Relaxed structures from a DFT study of an ordered monolayer of the phosphonic acid C2H7O3P (R-PO(OH)2 → RPO3H* + ½ H2, R = ethyl) on bare Cu(100)

They can include metastable forms, forms that only their symmetry keeps from distorting, and reference structures, such as a clean host or a free molecule. Many lattices were held, and may come from another functional. Learned potentials proposed many of the starting structures, and made any amorphous part.

A slab (4 C, 24 Cu, 12 H, 6 O and 2 P atoms), relaxed in rev-vdW-DF2 with the first 12 atoms held:
48
Lattice="5.035 0 0 0 7.5525 0 0 0 30" pbc="T T F"
Cu 1.259 1.259 1
Cu 3.776 1.259 1
Cu 1.259 3.776 1
Cu 3.776 3.776 1
Cu 1.259 6.294 1
Cu 3.776 6.294 1
Cu 0 0 2.78
Cu 2.518 0 2.78
Cu 0 2.518 2.78
Cu 2.518 2.518 2.78
Cu 0 5.035 2.78
Cu 2.518 5.035 2.78
Cu 1.255 1.271 4.632
Cu 3.794 1.271 4.62
Cu 1.255 3.776 4.632
Cu 3.749 3.776 4.631
Cu 1.253 6.28 4.632
Cu 3.792 6.28 4.619
Cu 2.568 7.55 6.344
Cu 5.018 2.501 6.433
Cu 5.012 5.055 6.434
Cu 0.077 0.003 6.464
Cu 2.471 2.45 6.454
Cu 2.466 5.096 6.456
O 4.876 3.779 8.04
O 4.685 7.506 8.372
O 2.737 2.483 8.472
O 2.714 5.043 8.474
P 3.53 3.77 8.836
H 1.753 1.747 9.304
H 1.761 5.804 9.335
P 0.299 7.545 9.739
O 1.138 1.291 10.009
O 1.175 6.278 10.051
C 3.968 3.771 10.587
H 4.626 2.896 10.714
H 4.617 4.653 10.718
H 3.442 0.848 10.861
H 3.504 6.649 10.931
C 4.118 0.002 11.057
H 2.18 2.871 11.481
H 2.17 4.648 11.488
C 2.813 3.762 11.595
C 4.721 0.078 12.464
H 0.26 1.007 12.603
H 3.22 3.76 12.62
H 0.362 6.783 12.657
H 3.921 0.055 13.22

A slab (4 C, 24 Cu, 12 H, 6 O and 2 P atoms), relaxed in rev-vdW-DF2 with the first 12 atoms held:
48
Lattice="5.035 0 0 0 7.5525 0 0 0 30" pbc="T T F"
Cu 1.259 1.259 1
Cu 3.776 1.259 1
Cu 1.259 3.776 1
Cu 3.776 3.776 1
Cu 1.259 6.294 1
Cu 3.776 6.294 1
Cu 0 0 2.78
Cu 2.518 0 2.78
Cu 0 2.518 2.78
Cu 2.518 2.518 2.78
Cu 0 5.035 2.78
Cu 2.518 5.035 2.78
Cu 1.26 1.26 4.616
Cu 3.789 1.257 4.612
Cu 1.25 3.777 4.633
Cu 3.735 3.781 4.62
Cu 1.278 6.286 4.649
Cu 3.798 6.292 4.649
Cu 2.461 2.509 6.429
Cu 4.974 2.542 6.384
Cu 5.018 5.041 6.429
Cu 2.607 7.518 6.417
Cu 0.069 0.005 6.45
Cu 2.478 5.036 6.493
O 2.64 1.22 8.073
O 4.803 3.943 8.234
O 0.318 0.26 8.439
O 2.501 4.979 8.489
H 0.646 3.064 9.035
P 1.502 1.002 9.103
P 3.805 4.653 9.215
H 4.807 6.676 9.193
O 1.054 2.377 9.698
O 4.502 5.918 9.827
H 2.04 6.589 10.274
H 3.642 2.61 10.424
C 2.06 0.099 10.557
H 3.117 0.366 10.718
C 3.527 3.665 10.711
H 2.467 3.806 10.966
H 0.171 0.082 11.663
H 0.451 3.927 11.657
C 1.226 0.354 11.817
C 4.42 4.012 11.906
H 1.272 1.408 12.124
H 4.234 5.037 12.256
H 1.609 7.287 12.644
H 4.209 3.319 12.737

A slab (4 C, 24 Cu, 12 H, 6 O and 2 P atoms), relaxed in rev-vdW-DF2 with the first 12 atoms held:
48
Lattice="5.035 0 0 0 7.5525 0 0 0 30" pbc="T T F"
Cu 1.259 1.259 1
Cu 3.776 1.259 1
Cu 1.259 3.776 1
Cu 3.776 3.776 1
Cu 1.259 6.294 1
Cu 3.776 6.294 1
Cu 0 0 2.78
Cu 2.518 0 2.78
Cu 0 2.518 2.78
Cu 2.518 2.518 2.78
Cu 0 5.035 2.78
Cu 2.518 5.035 2.78
Cu 1.264 1.262 4.63
Cu 3.758 1.258 4.65
Cu 1.262 3.774 4.64
Cu 3.769 3.763 4.611
Cu 1.273 6.288 4.632
Cu 3.779 6.31 4.609
Cu 0.02 0.005 6.396
Cu 5.016 2.488 6.414
Cu 0.043 5.033 6.396
Cu 2.506 5.055 6.413
Cu 2.52 0.014 6.476
Cu 2.477 2.507 6.486
O 3.829 4.976 8.001
O 0.012 7.465 8.454
O 2.482 7.452 8.49
O 4.985 2.782 8.615
O 2.508 2.863 8.551
H 4.073 7.288 8.705
H 0.909 3.097 8.769
P 3.715 3.733 8.91
P 1.287 6.912 9.303
O 1.23 5.438 9.554
H 1.029 1.348 10.567
C 3.781 4.174 10.657
H 3.268 5.142 10.734
C 1.203 0.299 10.849
H 4.847 4.34 10.873
H 2.202 0.252 11.311
H 3.556 2.145 11.447
H 2.054 3.101 11.434
H 4.184 7.318 11.358
C 3.141 3.153 11.594
C 0.145 7.337 11.826
H 0.375 6.313 12.155
H 3.318 3.443 12.642
H 0.085 0.429 12.717

A slab (4 C, 28 Cu, 12 H, 6 O and 2 P atoms), relaxed in rev-vdW-DF2 with the first 14 atoms held:
52
Lattice="-7.5525 2.5175 0 -2.5175 -5.035 0 0 0 30" pbc="T T F"
Cu -3.776 -3.776 1
Cu -8.811 -1.259 1
Cu -6.294 -1.259 1
Cu -3.776 -1.259 1
Cu -1.259 -1.259 1
Cu -6.294 1.259 1
Cu -3.776 1.259 1
Cu -7.553 -2.517 2.78
Cu -5.035 -2.518 2.78
Cu -2.518 -2.518 2.78
Cu -7.553 0 2.78
Cu -5.035 0 2.78
Cu -2.518 0 2.78
Cu 0 0 2.78
Cu -3.774 -3.77 4.612
Cu -3.774 -1.28 4.633
Cu -8.791 -1.244 4.645
Cu -3.797 1.258 4.625
Cu -6.299 -1.258 4.659
Cu -1.251 -1.261 4.655
Cu -6.301 1.257 4.654
Cu -2.533 -5.016 6.434
Cu -7.577 -2.508 6.427
Cu -5.062 -2.54 6.443
Cu -4.992 -0.059 6.437
Cu -2.525 -0.01 6.39
Cu -2.499 -2.461 6.453
Cu -7.532 0.038 6.525
O -2.571 -3.724 8.095
O -5.109 -3.466 8.335
O -4.972 -0.439 8.454
O -7.269 0.717 8.548
H -6.613 -3.09 8.772
O -7.626 -2.955 8.82
P -3.781 -3.786 9.055
P -5.826 0.65 9.084
H -0.728 -0.885 9.237
O -1.343 -0.193 9.7
H -3.43 -1.65 9.942
C -3.498 -2.645 10.411
H -8.919 -0.563 10.522
C -5.894 0.466 10.884
H -4.396 -2.65 11.054
H -6.215 -0.574 11.07
C -2.229 -2.985 11.2
H -3.737 0.192 11.184
H -6.704 1.122 11.246
H -6.838 -3.184 11.468
C -4.571 0.786 11.588
H -2.344 -3.933 11.748
H -2.007 -2.189 11.928
H -4.647 0.577 12.667

A slab (4 C, 28 Cu, 12 H, 6 O and 2 P atoms), relaxed in rev-vdW-DF2 with the first 14 atoms held:
52
Lattice="-7.5525 2.5175 0 -2.5175 -5.035 0 0 0 30" pbc="T T F"
Cu -3.776 -3.776 1
Cu -8.811 -1.259 1
Cu -6.294 -1.259 1
Cu -3.776 -1.259 1
Cu -1.259 -1.259 1
Cu -6.294 1.259 1
Cu -3.776 1.259 1
Cu -7.553 -2.517 2.78
Cu -5.035 -2.518 2.78
Cu -2.518 -2.518 2.78
Cu -7.553 0 2.78
Cu -5.035 0 2.78
Cu -2.518 0 2.78
Cu 0 0 2.78
Cu -3.76 -3.769 4.632
Cu -8.811 -1.248 4.643
Cu -6.319 1.245 4.635
Cu -3.77 1.25 4.611
Cu -6.279 -1.262 4.651
Cu -3.778 -1.253 4.661
Cu -1.265 -1.259 4.665
Cu -10.066 -2.518 6.428
Cu -7.55 -2.535 6.371
Cu -2.503 -0.005 6.449
Cu -5.03 -2.492 6.452
Cu -2.536 -2.476 6.472
Cu -7.544 -0.031 6.497
Cu -5.046 -0.016 6.454
O -5.028 -3.833 8.113
O -5.058 1.216 8.275
O -2.518 -2.308 8.5
O -7.629 -0.594 8.518
H -6.322 2.079 8.72
O -9.589 -2.262 8.775
P -6.235 -3.684 9.056
P -9.063 -0.76 9.079
H -6.647 -1.531 9.243
O -6.192 -2.282 9.788
H -3.445 -0.826 9.886
C -3.655 0.139 10.378
H -4.669 0.077 10.806
H -7.928 1.3 10.824
C -8.974 -0.622 10.889
H -4.136 -4.438 11.006
H -2.42 -2.816 11.228
H -6.883 -0.093 11.173
H -8.804 -1.633 11.296
C -7.875 0.34 11.358
C -2.617 0.483 11.451
H -5.391 -3.612 11.962
H -2.563 -0.316 12.205
H -7.969 0.535 12.437

A slab (4 C, 28 Cu, 12 H, 6 O and 2 P atoms), relaxed in rev-vdW-DF2 with the first 14 atoms held:
52
Lattice="-7.5525 2.5175 0 -2.5175 -5.035 0 0 0 30" pbc="T T F"
Cu -3.776 -3.776 1
Cu -8.811 -1.259 1
Cu -6.294 -1.259 1
Cu -3.776 -1.259 1
Cu -1.259 -1.259 1
Cu -6.294 1.259 1
Cu -3.776 1.259 1
Cu -7.553 -2.517 2.78
Cu -5.035 -2.518 2.78
Cu -2.518 -2.518 2.78
Cu -7.553 0 2.78
Cu -5.035 0 2.78
Cu -2.518 0 2.78
Cu 0 0 2.78
Cu -3.771 -3.765 4.649
Cu -8.809 -1.259 4.637
Cu -6.297 -1.268 4.646
Cu -3.772 -1.252 4.646
Cu -1.277 -1.263 4.64
Cu -6.3 1.246 4.63
Cu -6.275 -3.763 4.653
Cu -5.108 0.015 6.399
Cu -7.534 2.476 6.373
Cu -7.481 -2.535 6.45
Cu -5 -2.485 6.504
Cu -2.514 -2.516 6.481
Cu -7.586 -0.022 6.479
Cu -2.527 0.044 6.452
O -4.01 -2.215 8.346
O -8.682 -0.249 8.345
O -10.031 -2.476 8.526
O -2.548 -0.052 8.541
O -7.557 -2.523 8.616
O -5.102 0.015 8.653
H -0.943 0.183 8.752
H -5.043 1.058 8.754
P -8.743 -1.624 8.997
P -3.787 -0.843 8.984
H -5.351 -2.507 10.798
C -8.869 -1.504 10.813
C -3.769 -1.005 10.786
H -3.505 -4.027 10.966
H -2.906 -1.642 11.041
H -8.702 -0.446 11.076
H -8.015 -2.071 11.217
H -5.903 -0.866 11.18
H -3.563 -0.005 11.206
H -7.788 1.932 11.184
C -5.08 -1.581 11.331
C -2.634 -4.546 11.395
H -5 -1.799 12.408
H -2.656 -4.405 12.487

A slab (2 C, 16 Cu, 6 H, 3 O and 1 P atoms), relaxed in rev-vdW-DF2 with the first 8 atoms held:
28
Lattice="2.5175 5.035 0 -5.035 0 0 0 0 30" pbc="T T F"
Cu -3.776 1.259 1
Cu -1.259 1.259 1
Cu -1.259 3.776 1
Cu 1.259 3.776 1
Cu -2.518 0 2.78
Cu 0 0 2.78
Cu -2.518 2.518 2.78
Cu 0 2.518 2.78
Cu -3.764 1.26 4.618
Cu -1.277 3.769 4.629
Cu -1.275 1.254 4.659
Cu 1.282 3.795 4.665
Cu 0.054 2.534 6.341
Cu -0.042 4.991 6.448
Cu -0.082 0.035 6.468
Cu -2.448 2.525 6.538
O -3.954 0.118 8.129
O -2.347 2.079 8.596
P -3.55 1.259 9.085
H -0.677 2.045 9.06
O 0.269 2.262 9.333
H -2.163 3.99 10.542
H 0.217 4.854 10.455
C -3.146 0.494 10.669
C -1.806 4.745 11.26
H -2.79 1.282 11.354
H -0.126 0.379 11.509
H -1.5 4.228 12.182

A slab (2 C, 16 Cu, 6 H, 3 O and 1 P atoms), relaxed in rev-vdW-DF2 with the first 8 atoms held:
28
Lattice="2.5175 5.035 0 -5.035 0 0 0 0 30" pbc="T T F"
Cu -3.776 1.259 1
Cu -1.259 1.259 1
Cu -1.259 3.776 1
Cu 1.259 3.776 1
Cu -2.518 0 2.78
Cu 0 0 2.78
Cu -2.518 2.518 2.78
Cu 0 2.518 2.78
Cu -3.786 1.262 4.633
Cu -1.281 3.772 4.645
Cu -1.25 1.259 4.652
Cu 1.28 3.779 4.657
Cu -0.03 2.563 6.408
Cu 0.023 5.024 6.377
Cu -2.548 2.491 6.489
Cu -2.506 5.028 6.519
O -4.504 0.107 8.469
O -2.678 1.973 8.493
H -1.038 2.297 8.841
O -0.067 2.579 8.799
P -4 1.421 9.051
H -1.917 0.165 10.728
C -3.814 1.255 10.842
H -0.824 4.163 10.873
C -2.903 0.078 11.213
H -3.417 2.216 11.213
H 0.215 1.126 11.276
H -2.754 0.03 12.302

A slab (2 C, 16 Cu, 6 H, 3 O and 1 P atoms), relaxed in rev-vdW-DF2 with the first 8 atoms held:
28
Lattice="5.035 0 0 0 5.035 0 0 0 30" pbc="T T F"
Cu 1.259 1.259 1
Cu 3.776 1.259 1
Cu 1.259 3.776 1
Cu 3.776 3.776 1
Cu 0 0 2.78
Cu 2.518 0 2.78
Cu 0 2.518 2.78
Cu 2.518 2.518 2.78
Cu 1.247 1.254 4.617
Cu 1.249 3.778 4.628
Cu 3.786 3.765 4.647
Cu 3.791 1.271 4.661
Cu 2.469 0.035 6.348
Cu 0.05 2.465 6.449
Cu 2.596 2.543 6.47
Cu 4.958 5.009 6.516
O 1.454 2.608 8.168
O 4.919 4.603 8.573
H 3.288 4.57 8.981
P 1.112 3.814 9.061
O 2.328 4.835 9.162
H 4.866 1.365 10.122
H 3.725 2.679 10.43
C 0.781 3.229 10.737
C 4.663 2.223 10.778
H 1.711 2.774 11.113
H 0.576 4.119 11.357
H 4.502 1.856 11.804
